Relaxed point defects in CuInS2 (I-42d)

Each is one defect in a periodic cell, named by the atoms that it adds and removes. Nearby atoms may have rearranged, and its site needn't be the most stable one. Unless it was free, the lattice is the bulk crystal's, which may come from another functional.

One interstitial H atom (Cu12HIn12S24, charge +1), loosely relaxed in r2SCAN:
49
Lattice="2.7603 -8.2809 -5.5674 2.7603 8.2809 -5.5674 8.2809 -2.7603 5.5674" pbc="T T T"
Cu 5.51 -2.769 -8.38
In 8.384 -0.097 -8.283
Cu 5.143 3.156 -8
S 4.112 -3.966 -6.994
S 6.878 -1.551 -6.984
S 4.099 1.488 -6.964
In 5.63 -5.411 -5.705
Cu 8.264 -2.766 -5.585
Cu 2.773 -2.726 -5.587
In 5.537 0.002 -5.571
In 11.041 -0.024 -5.578
S 4.147 -7.113 -4.434
S 12.57 -4.153 -4.211
S 7.061 -4.13 -4.17
S 3.982 -1.365 -4.201
S 9.486 -1.382 -4.205
S 7.076 1.376 -4.204
S 3.975 4.142 -4.204
H 3.504 -6.24 -3.556
Cu 8.296 -5.514 -2.805
In 11.01 -2.787 -2.839
In 5.51 -2.732 -2.807
Cu 2.778 0.041 -2.829
Cu 8.285 -0.002 -2.8
In 5.548 2.776 -2.84
S 1.406 -1.233 -1.471
S 9.639 -9.811 -1.446
S 6.924 -6.745 -1.417
S 4.158 -4.28 -1.377
S 9.655 -4.298 -1.412
S 6.908 -1.223 -1.424
S 4.168 1.235 -1.446
S 9.657 1.232 -1.428
S 6.895 4.304 -1.419
Cu 10.957 5.421 -0.146
Cu 5.542 -5.555 -0.017
In 2.736 -2.74 -0.005
In 8.288 -2.748 -0.028
Cu 5.539 0.014 -0.049
Cu 11.03 0.017 -0.023
In 8.27 2.756 -0.039
S 9.802 -6.864 1.346
S 6.73 -4.128 1.342
S 4.322 -1.377 1.335
S 9.813 -1.363 1.362
S 6.733 1.389 1.356
In 8.235 -5.494 2.747
Cu 5.499 -2.77 2.742
In 8.267 0.007 2.737

One interstitial H atom (Cu12HIn12S24, charge -1), loosely relaxed in r2SCAN:
49
Lattice="2.7603 -8.2809 -5.5674 2.7603 8.2809 -5.5674 8.2809 -2.7603 5.5674" pbc="T T T"
Cu 5.536 -2.73 -8.367
Cu 5.516 2.752 -8.361
S 6.94 -1.557 -6.951
S 4.158 1.5 -6.976
S 4.174 -3.941 -6.9
In 5.519 -5.515 -5.573
Cu 8.347 -2.824 -5.604
In 5.521 -0.034 -5.58
In 5.463 5.479 -5.559
Cu 8.227 2.755 -5.55
S 4 -6.899 -4.176
S 7.043 -4.116 -4.186
S 12.632 -4.042 -4.192
S 3.959 -1.383 -4.186
S 9.526 -1.39 -4.23
S 7.019 1.363 -4.18
S 3.971 4.083 -4.167
In 5.53 -8.298 -2.796
Cu 8.179 -5.519 -2.757
In 5.487 -2.767 -2.81
In 11.04 -2.763 -2.813
Cu 2.718 -0.045 -2.789
Cu 8.256 -0.049 -2.847
In 11.014 2.742 -2.816
In 5.553 2.774 -2.731
Cu 8.314 5.496 -2.722
S 9.755 -9.709 -1.527
S 9.671 1.159 -1.507
S 6.854 -6.764 -1.355
S 4.118 -4.291 -1.4
S 9.64 -4.309 -1.437
S 1.347 -1.254 -1.394
S 6.871 -1.248 -1.418
S 4.082 1.224 -1.437
S 7.024 4.184 -1.316
Cu 11.023 -10.948 -0.066
In 8.332 -8.315 -0.065
Cu 5.392 -0.084 -0.052
Cu 11.008 -5.512 -0.006
In 8.257 -2.791 -0.031
Cu 11.021 -0.046 -0.043
In 8.39 2.533 0.2
S 9.823 -1.486 1.331
S 9.811 -6.912 1.374
S 6.721 -4.154 1.368
S 4.262 -1.466 1.403
S 6.455 1.352 1.353
H 9.321 1.384 1.372
In 8.382 0.212 2.547

One interstitial H atom (Cu12HIn12S24, atomic moments summing to 0.8 μB), relaxed in r2SCAN:
49
Lattice="2.7603 -8.2809 -5.5674 2.7603 8.2809 -5.5674 8.2809 -2.7603 5.5674" pbc="T T T"
In 8.273 -0.004 -8.359
Cu 5.551 -2.734 -8.349
Cu 5.439 2.726 -8.314
S 4.163 -3.991 -6.977
S 6.882 -1.501 -6.94
S 4.013 1.609 -6.865
In 5.494 -5.541 -5.567
Cu 8.273 -2.791 -5.61
In 5.465 0.034 -5.572
Cu 8.254 2.752 -5.588
S 3.954 -6.9 -4.155
S 7.054 -4.158 -4.203
S 12.596 -4.099 -4.154
S 3.973 -1.42 -4.208
S 9.507 -1.407 -4.233
S 7.029 1.382 -4.204
S 4.049 4.141 -4.132
Cu 8.229 -0.062 -2.884
Cu 8.259 -5.536 -2.797
In 5.51 -2.791 -2.823
In 11.036 -2.727 -2.785
Cu 2.781 -0.108 -2.751
Cu 8.281 5.506 -2.768
In 5.563 2.744 -2.732
S 9.601 1.244 -1.586
S 9.687 -9.784 -1.454
S 6.893 -6.754 -1.397
S 4.12 -4.308 -1.419
S 9.661 -4.309 -1.437
S 1.355 -1.257 -1.358
S 6.888 -1.257 -1.428
S 4.115 1.207 -1.405
S 6.952 4.254 -1.353
In 8.244 -2.819 -0.052
Cu 11.008 -11.001 -0.014
In 8.299 -8.3 -0.041
Cu 11.031 -5.546 -0.047
In 2.78 -2.776 0.001
Cu 5.496 -0.034 -0.033
In 8.354 2.68 0.067
Cu 10.71 0.202 0.193
H 9.687 1.108 1.083
S 9.824 -6.915 1.359
S 6.711 -4.152 1.364
S 9.794 -1.567 1.419
S 4.296 -1.389 1.392
S 6.673 1.357 1.364
In 8.307 -5.495 2.713
In 8.333 0.037 2.681
